Relaxed structures: Fd-3m YNi2(110) on Fd-3m Ge(110)

2 cells of YNi2(110) on 3 of Ge(110), with [001] along [1-1-2]; the film is strained by −2.4% and −2.4% in the plane and +2.2% along its normal. The learned potential PET-MAD placed the film on the substrate, for up to three pairs of terminations. DFT then relaxed up to 6 Å on each side of the interface, with the rest of the substrate held and the rest of the film rigid, and the same atoms of each slab alone.

The interface (66 Ge, 6 H, 40 Ni and 20 Y atoms), relaxed in r2SCAN+rVV10:
132
Lattice="4.0008 5.658 0 -8.0016 5.658 0 0 0 48" pbc="T T F"
H 0.011 1.942 6.778
H -6 5.136 6.774
H -1.999 5.136 6.774
H 2.002 5.136 6.774
H -3.99 7.6 6.778
H 0.011 7.6 6.778
Ge -3.997 2.852 8.02
Ge 0.004 2.852 8.02
Ge -1.997 4.229 8.02
Ge 2.004 4.229 8.02
Ge -3.997 8.509 8.02
Ge -1.997 9.887 8.02
Ge 0.004 1.418 9.991
Ge -5.998 5.659 9.991
Ge -1.997 5.659 9.991
Ge 2.004 5.659 9.991
Ge -3.997 7.076 9.991
Ge 0.004 7.076 9.991
Ge -3.999 2.829 11.994
Ge 0.002 2.829 11.994
Ge -5.999 4.246 11.993
Ge -1.998 4.246 11.993
Ge 2.003 4.246 11.993
Ge -3.999 8.487 11.994
Ge 0 1.415 13.994
Ge -6.001 5.658 13.994
Ge -2 5.658 13.994
Ge 2 5.658 13.994
Ge -4.001 7.072 13.994
Ge 0 7.072 13.994
Ge -4.001 2.829 15.995
Ge 0 2.829 15.995
Ge -6.001 4.244 15.995
Ge -2 4.244 15.995
Ge 2 4.244 15.995
Ge -4.001 8.487 15.995
Ge 0 1.415 17.995
Ge -6.001 5.658 17.995
Ge -2 5.658 17.995
Ge 2 5.658 17.995
Ge -4.001 7.072 17.995
Ge 0 7.072 17.995
Ge -4.001 2.829 19.995
Ge 0 2.829 19.995
Ge -6.001 4.244 19.995
Ge -2 4.244 19.995
Ge 2 4.244 19.995
Ge -4.001 8.487 19.995
Ge 0 1.415 21.996
Ge -6.001 5.658 21.996
Ge -2 5.658 21.996
Ge 2 5.658 21.996
Ge -4.001 7.072 21.996
Ge 0 7.072 21.996
Ge -3.979 2.87 23.938
Ge 1.998 4.197 23.945
Ge -0.016 2.816 23.988
Ge -5.986 4.238 24
Ge -1.993 4.283 24.012
Ge -3.996 8.486 24.028
Ge -0.034 1.214 25.885
Ge -2.016 5.827 25.93
Ge 0.1 7.084 25.866
Ge 1.892 5.434 26.008
Ge -5.881 5.614 26.036
Ge -4.024 7.237 26.159
Ge -3.578 2.594 27.985
Ge 0.022 2.185 28.087
Ge -2.156 4.633 28.06
Ge -5.426 4.491 28.242
Y 3.098 5.054 28.612
Ge 0.227 4.8 28.688
Ge -4.263 7.674 28.74
Ni 1.557 2.9 29.504
Ni -3.373 5.667 29.741
Ni 0.922 6.768 29.72
Ni -2.965 9.43 29.801
Y -1.231 2.923 30.653
Y -4.494 3.256 30.739
Ni -1.11 5.951 30.837
Y -6.011 6.216 30.771
Ni 1.059 4.745 30.949
Ni -3.027 7.493 31.123
Ni -4.853 8.99 31.082
Ni 1.074 2.674 32.245
Ni -3.033 5.342 32.192
Ni 0.975 6.913 32.157
Ni -2.833 9.667 32.273
Y 2.763 5.062 33.03
Y -0.44 4.692 33.329
Ni -2.97 3.309 33.443
Y -1.443 7.548 33.418
Y -4.507 7.587 33.432
Ni -0.94 2.002 33.464
Ni -4.937 4.733 33.487
Ni -6.879 6.2 33.524
Ni 1.067 2.663 34.74
Ni -2.937 5.434 34.729
Ni 1.058 6.839 34.713
Ni -2.949 9.698 34.751
Y -0.456 0.477 35.982
Y -4.456 3.306 35.982
Y -1.433 3.339 35.982
Ni 1.06 4.737 35.982
Y -5.434 6.168 35.982
Ni -0.945 6.15 35.982
Ni -2.94 7.566 35.982
Ni -4.945 8.979 35.982
Ni 1.046 2.601 37.249
Ni -2.954 5.43 37.249
Ni 1.067 6.874 37.247
Ni -2.934 9.703 37.247
Y -0.471 4.698 38.487
Y 2.585 4.777 38.488
Y -4.472 7.527 38.487
Y -1.416 7.606 38.488
Ni -0.945 1.91 38.598
Ni -2.944 3.323 38.596
Ni -4.946 4.739 38.598
Ni -6.945 6.152 38.596
Ni 0.991 2.521 39.871
Ni -3.01 5.35 39.871
Ni 1.122 6.953 39.873
Ni -2.878 9.782 39.873
Ni 1.056 4.738 40.799
Ni -0.946 6.149 40.802
Ni -2.945 7.567 40.799
Ni -4.946 8.978 40.802
Y -1.3 3.521 41.251
Y 3.417 5.949 41.25
Y -5.301 6.35 41.251
Y -0.584 8.778 41.25

The strained slab of Fd-3m YNi2(110) alone (40 Ni and 20 Y atoms), relaxed in r2SCAN+rVV10:
60
Lattice="4.0008 5.658 0 -8.0016 5.658 0 0 0 25.6" pbc="T T F"
Ni 1.112 2.642 7.056
Ni -2.888 5.471 7.055
Ni 1.057 6.806 7.056
Ni -2.945 9.636 7.056
Y -0.498 0.365 7.826
Y -4.5 3.193 7.823
Y -1.334 3.426 7.821
Y -5.334 6.255 7.819
Ni 1.084 4.724 8.274
Ni -0.916 6.138 8.274
Ni -2.917 7.553 8.274
Ni -4.917 8.967 8.274
Ni 1.057 2.564 9.394
Ni -2.944 5.393 9.393
Ni 1.111 6.883 9.394
Ni -2.89 9.712 9.393
Ni -0.917 1.894 10.633
Ni -2.917 3.309 10.632
Ni -4.917 4.723 10.632
Ni -6.918 6.138 10.632
Y -0.453 4.672 10.659
Y 2.62 4.773 10.66
Y -4.453 7.501 10.659
Y -1.381 7.603 10.659
Ni 1.076 2.59 11.928
Ni -2.925 5.42 11.928
Ni 1.091 6.856 11.927
Ni -2.909 9.685 11.927
Y -0.428 0.463 13.218
Y -4.429 3.292 13.218
Y -1.405 3.325 13.218
Ni 1.088 4.724 13.218
Ni -0.917 6.137 13.217
Y -5.406 6.154 13.218
Ni -2.913 7.553 13.218
Ni -4.918 8.966 13.217
Ni 1.074 2.587 14.485
Ni -2.927 5.416 14.485
Ni 1.094 6.86 14.482
Ni -2.906 9.689 14.482
Y -0.443 4.684 15.723
Y 2.613 4.763 15.724
Y -4.444 7.513 15.723
Y -1.388 7.592 15.724
Ni -0.918 1.897 15.834
Ni -2.916 3.309 15.832
Ni -4.918 4.726 15.834
Ni -6.917 6.138 15.832
Ni 1.019 2.508 17.107
Ni -2.982 5.337 17.107
Ni 1.15 6.939 17.109
Ni -2.851 9.768 17.109
Ni 1.083 4.724 18.034
Ni -0.918 6.135 18.038
Ni -2.918 7.553 18.034
Ni -4.919 8.964 18.038
Y -1.273 3.507 18.486
Y 3.444 5.936 18.486
Y -5.273 6.336 18.486
Y -0.557 8.765 18.486

The interface (66 Ge, 6 H, 40 Ni and 20 Y atoms), relaxed in r2SCAN+rVV10:
132
Lattice="4.0008 5.658 0 -8.0016 5.658 0 0 0 48" pbc="T T F"
H 0.011 1.942 6.597
H -6 5.136 6.594
H -1.999 5.136 6.594
H 2.002 5.136 6.594
H -3.99 7.6 6.597
H 0.011 7.6 6.597
Ge -3.997 2.852 7.839
Ge 0.004 2.852 7.839
Ge -1.997 4.229 7.839
Ge 2.004 4.229 7.839
Ge -3.997 8.509 7.839
Ge -1.997 9.887 7.839
Ge 0.004 1.418 9.81
Ge -5.998 5.659 9.811
Ge -1.997 5.659 9.811
Ge 2.004 5.659 9.811
Ge -3.997 7.076 9.81
Ge 0.004 7.076 9.81
Ge -3.999 2.829 11.813
Ge 0.002 2.829 11.813
Ge -5.999 4.246 11.813
Ge -1.998 4.246 11.813
Ge 2.003 4.246 11.813
Ge -3.999 8.487 11.813
Ge 0 1.415 13.814
Ge -6.001 5.658 13.814
Ge -2 5.658 13.814
Ge 2 5.658 13.814
Ge -4.001 7.072 13.814
Ge 0 7.072 13.814
Ge -4.001 2.829 15.814
Ge 0 2.829 15.814
Ge -6.001 4.244 15.814
Ge -2 4.244 15.814
Ge 2 4.244 15.814
Ge -4.001 8.487 15.814
Ge 0 1.415 17.814
Ge -6.001 5.658 17.814
Ge -2 5.658 17.814
Ge 2 5.658 17.814
Ge -4.001 7.072 17.814
Ge 0 7.072 17.814
Ge -4.001 2.829 19.815
Ge 0 2.829 19.815
Ge -6.001 4.244 19.815
Ge -2 4.244 19.815
Ge 2 4.244 19.815
Ge -4.001 8.487 19.815
Ge 0 1.415 21.815
Ge -6.001 5.658 21.815
Ge -2 5.658 21.815
Ge 2 5.658 21.815
Ge -4.001 7.072 21.815
Ge 0 7.072 21.815
Ge -2.03 9.815 23.705
Ge -3.976 2.843 23.784
Ge 0.033 2.834 23.835
Ge -1.958 4.223 23.789
Ge 2.006 4.309 23.874
Ge -4.047 8.434 23.894
Ge -6.165 5.654 25.585
Ge -1.915 5.585 25.819
Ge -0.042 7.185 25.818
Ge 1.99 5.804 25.892
Ge -3.98 6.937 25.932
Ge 0.014 1.648 25.99
Ge -2.556 9.736 27.416
Ge 1.914 3.892 27.481
Ge -4.28 3.064 27.744
Ge -1.915 4.726 28.17
Y -6.033 6.822 28.293
Ge -3.1 7.329 28.356
Ni -4.331 9.372 28.962
Ge -0.437 2.66 29.086
Ni -0.83 6.947 29.184
Y 2.224 5.873 29.821
Ni 1.567 3.293 30.084
Ni -0.477 4.759 30.209
Y -3.037 3.139 30.335
Ni -2.623 5.927 30.298
Y -2.11 9.417 30.328
Ni -4.434 7.395 30.378
Ni -0.615 2.508 31.518
Ni -0.561 6.767 31.593
Ni -4.564 9.568 31.559
Ni -4.465 5.327 31.706
Y -6.273 7.21 32.357
Y 1.037 4.645 32.663
Y -1.986 4.621 32.81
Ni 3.387 6.012 32.794
Y -3.088 7.486 32.8
Ni 1.448 7.456 32.816
Ni -0.551 8.86 32.862
Ni -2.579 10.235 32.919
Ni -0.524 2.507 34.069
Ni -4.559 5.336 34.137
Ni -0.534 6.75 34.102
Ni -4.588 9.553 34.098
Y -3.031 3.231 35.349
Ni 1.458 3.213 35.349
Ni -0.538 4.629 35.349
Ni -2.543 6.042 35.349
Y 1.947 6.027 35.349
Y -7.032 6.06 35.349
Ni -4.539 7.458 35.349
Y -2.054 8.856 35.349
Ni -0.545 2.503 36.62
Ni -4.546 5.332 36.62
Ni -0.536 6.761 36.598
Ni -4.536 9.589 36.598
Ni -0.537 0.393 37.933
Ni -2.539 1.808 37.935
Ni -4.538 3.222 37.933
Ni -6.539 4.637 37.935
Y -2.076 4.582 37.888
Y 0.99 4.675 37.877
Y -6.077 7.411 37.888
Y -3.011 7.504 37.877
Ni -0.509 6.799 39.107
Ni -4.509 9.628 39.107
Ni -0.611 2.409 39.242
Ni -4.612 5.238 39.242
Ni 1.443 3.212 40.219
Ni -0.539 4.614 40.217
Ni -2.558 6.041 40.219
Ni -4.54 7.443 40.217
Y -2.913 3.395 40.714
Y 1.843 5.877 40.727
Y -6.913 6.224 40.714
Y -2.158 8.706 40.727
Ni -0.543 6.747 41.406
Ni -4.544 9.576 41.406

The strained slab of Fd-3m YNi2(110) alone (40 Ni and 20 Y atoms), relaxed in r2SCAN+rVV10:
60
Lattice="4.0008 5.658 0 -8.0016 5.658 0 0 0 25.6" pbc="T T F"
Ni -0.548 6.766 6.701
Ni -4.549 9.595 6.702
Y -2.922 3.408 7.374
Y -6.924 6.237 7.375
Y 1.855 5.922 7.542
Y -2.145 8.751 7.542
Ni 1.434 3.219 7.897
Ni -0.552 4.623 7.896
Ni -2.567 6.048 7.896
Ni -4.553 7.452 7.896
Ni -0.614 2.429 8.873
Ni -4.615 5.258 8.873
Ni -0.538 6.78 9.012
Ni -4.539 9.609 9.013
Y -2.108 4.56 10.226
Ni 3.436 6.044 10.196
Y -6.109 7.389 10.226
Ni 1.443 7.453 10.196
Ni -0.565 8.873 10.196
Ni -2.557 10.282 10.196
Y 0.958 4.653 10.296
Y -3.043 7.482 10.296
Ni -0.565 2.499 11.506
Ni -4.566 5.328 11.506
Ni -0.545 6.771 11.527
Ni -4.546 9.6 11.527
Y -3.044 3.239 12.803
Ni 1.446 3.221 12.803
Ni -0.55 4.637 12.803
Ni -2.555 6.05 12.803
Y 1.935 6.034 12.803
Y -7.045 6.068 12.803
Ni -4.551 7.466 12.803
Y -2.066 8.863 12.803
Ni -0.557 2.511 14.074
Ni -4.558 5.34 14.074
Ni -0.548 6.768 14.052
Ni -4.549 9.597 14.052
Y -2.088 4.589 15.342
Y 0.977 4.682 15.331
Y -6.089 7.418 15.342
Y -3.023 7.511 15.331
Ni -0.55 0.4 15.387
Ni -2.551 1.816 15.389
Ni -4.551 3.229 15.387
Ni -6.552 4.645 15.389
Ni -0.521 6.807 16.561
Ni -4.522 9.636 16.561
Ni -0.623 2.417 16.696
Ni -4.624 5.246 16.696
Ni 1.431 3.22 17.673
Ni -0.551 4.621 17.671
Ni -2.57 6.049 17.673
Ni -4.552 7.45 17.671
Y -2.925 3.403 18.168
Y 1.83 5.885 18.181
Y -6.926 6.232 18.168
Y -2.171 8.714 18.181
Ni -0.555 6.754 18.86
Ni -4.556 9.583 18.86

The interface (66 Ge, 6 H, 40 Ni and 20 Y atoms), relaxed in r2SCAN+rVV10:
132
Lattice="4.0008 5.658 0 -8.0016 5.658 0 0 0 48" pbc="T T F"
H 0.011 1.942 6.564
H -6 5.136 6.561
H -1.999 5.136 6.561
H 2.002 5.136 6.561
H -3.99 7.6 6.564
H 0.011 7.6 6.564
Ge -3.997 2.852 7.806
Ge 0.004 2.852 7.806
Ge -1.997 4.229 7.806
Ge 2.004 4.229 7.806
Ge -3.997 8.509 7.806
Ge -1.997 9.887 7.806
Ge 0.004 1.418 9.777
Ge -5.998 5.659 9.778
Ge -1.997 5.659 9.778
Ge 2.004 5.659 9.778
Ge -3.997 7.076 9.777
Ge 0.004 7.076 9.777
Ge -3.999 2.829 11.78
Ge 0.002 2.829 11.78
Ge -5.999 4.246 11.78
Ge -1.998 4.246 11.78
Ge 2.003 4.246 11.78
Ge -3.999 8.487 11.78
Ge 0 1.415 13.781
Ge -6.001 5.658 13.781
Ge -2 5.658 13.781
Ge 2 5.658 13.781
Ge -4.001 7.072 13.781
Ge 0 7.072 13.781
Ge -4.001 2.829 15.781
Ge 0 2.829 15.781
Ge -6.001 4.244 15.781
Ge -2 4.244 15.781
Ge 2 4.244 15.781
Ge -4.001 8.487 15.781
Ge 0 1.415 17.782
Ge -6.001 5.658 17.782
Ge -2 5.658 17.782
Ge 2 5.658 17.782
Ge -4.001 7.072 17.782
Ge 0 7.072 17.782
Ge -4.001 2.829 19.782
Ge 0 2.829 19.782
Ge -6.001 4.244 19.782
Ge -2 4.244 19.782
Ge 2 4.244 19.782
Ge -4.001 8.487 19.782
Ge 0 1.415 21.782
Ge -6.001 5.658 21.782
Ge -2 5.658 21.782
Ge 2 5.658 21.782
Ge -4.001 7.072 21.782
Ge 0 7.072 21.782
Ge 0.03 2.893 23.701
Ge -2.033 4.184 23.705
Ge -6.018 4.278 23.804
Ge 2.055 4.258 23.806
Ge -3.974 8.461 23.804
Ge -0.054 8.471 23.805
Ge 0.134 1.446 25.615
Ge -2.124 5.629 25.623
Ge 2.057 5.703 25.841
Ge -0.055 7.024 25.838
Ge -5.903 5.528 25.91
Ge -4.07 7.214 25.912
Ge 0.033 2.919 27.603
Ge -2.044 4.137 27.594
Ge 1.59 4.896 28.188
Ge 0.349 7.863 28.173
Y -7.524 5.76 28.303
Y -2.544 6.917 28.377
Ge -4.851 8.294 29.343
Ge -5.101 4.695 29.422
Ni 0.975 6.389 29.973
Ni 2.817 4.905 30.247
Ni -0.83 7.948 30.218
Ni -2.965 9.264 30.216
Y 0.545 3.127 30.359
Y -2.535 3.928 30.355
Ni -0.835 5.734 31.546
Ni -1.176 1.391 31.561
Ni -4.936 4.289 31.738
Ni -5.042 8.499 31.702
Y -2.648 7.606 32.399
Y -3.343 10.841 32.414
Ni -0.992 3.563 32.797
Y 1.554 4.941 32.813
Y 0.453 7.828 32.823
Ni 0.998 2.173 32.931
Ni -2.976 4.954 32.93
Ni -4.992 6.398 32.971
Ni -1.009 1.449 34.113
Ni -0.976 5.685 34.108
Ni -4.96 8.546 34.149
Ni -5.023 4.245 34.158
Y -2.504 3.551 35.373
Y 0.519 3.584 35.373
Ni 3.013 4.982 35.373
Y -6.505 6.38 35.373
Y -3.481 6.413 35.373
Ni 1.008 6.395 35.373
Ni -0.988 7.811 35.373
Ni -2.993 9.224 35.373
Ni -0.991 1.448 36.628
Ni -4.992 4.277 36.628
Ni -0.993 5.688 36.629
Ni -4.994 8.517 36.629
Ni 1.008 2.155 37.927
Ni -0.992 3.569 37.925
Y 1.473 4.93 37.931
Ni -2.993 4.984 37.927
Ni -4.993 6.398 37.925
Y -2.528 7.759 37.931
Y 0.544 7.863 37.931
Y -3.457 10.692 37.931
Ni -0.949 1.51 39.149
Ni -4.95 4.339 39.149
Ni -1.036 5.628 39.15
Ni -5.037 8.457 39.15
Ni 3.008 4.982 40.264
Ni 1.008 6.397 40.265
Ni -0.993 7.811 40.264
Ni -2.993 9.226 40.265
Y -2.586 3.434 40.835
Y 0.602 3.7 40.837
Y -6.587 6.263 40.835
Y -3.399 6.529 40.837
Ni -1.033 1.387 41.472
Ni -5.034 4.216 41.472
Ni -0.95 5.75 41.474
Ni -4.951 8.579 41.474

The strained slab of Fd-3m YNi2(110) alone (40 Ni and 20 Y atoms), relaxed in r2SCAN+rVV10:
60
Lattice="4.0008 5.658 0 -8.0016 5.658 0 0 0 25.6" pbc="T T F"
Y -2.608 3.382 7.125
Y 0.663 3.765 7.126
Y -6.609 6.211 7.125
Y -3.338 6.594 7.126
Ni 3.028 4.989 7.539
Ni 1.027 6.403 7.539
Ni -0.973 7.817 7.539
Ni -2.974 9.232 7.539
Ni -0.919 1.528 8.471
Ni -4.92 4.357 8.471
Ni -1.027 5.62 8.472
Ni -5.027 8.449 8.472
Ni 1.027 2.16 9.747
Ni -0.973 3.574 9.747
Ni -2.973 4.989 9.747
Ni -4.974 6.403 9.747
Y 1.499 4.948 9.869
Y -2.502 7.777 9.869
Y 0.557 7.858 9.868
Y -3.444 10.687 9.868
Ni -0.957 1.475 11.097
Ni -4.958 4.304 11.097
Ni -0.989 5.673 11.097
Ni -4.99 8.502 11.097
Y -2.485 3.557 12.385
Y 0.538 3.591 12.385
Ni 3.032 4.989 12.385
Y -6.486 6.386 12.385
Y -3.462 6.42 12.385
Ni 1.027 6.402 12.385
Ni -0.969 7.818 12.385
Ni -2.974 9.231 12.385
Ni -0.973 1.455 13.64
Ni -4.973 4.284 13.64
Ni -0.974 5.695 13.641
Ni -4.975 8.524 13.641
Ni 1.026 2.162 14.939
Ni -0.973 3.575 14.937
Y 1.492 4.937 14.943
Ni -2.974 4.991 14.939
Ni -4.974 6.404 14.937
Y -2.509 7.766 14.943
Y 0.563 7.87 14.943
Y -3.438 10.699 14.943
Ni -0.93 1.516 16.161
Ni -4.931 4.345 16.161
Ni -1.017 5.635 16.162
Ni -5.018 8.464 16.162
Ni 3.027 4.989 17.276
Ni 1.027 6.404 17.277
Ni -0.974 7.818 17.276
Ni -2.974 9.233 17.277
Y -2.567 3.441 17.847
Y 0.621 3.707 17.849
Y -6.568 6.27 17.847
Y -3.38 6.536 17.849
Ni -1.014 1.394 18.485
Ni -5.015 4.223 18.485
Ni -0.931 5.757 18.487
Ni -4.932 8.586 18.487
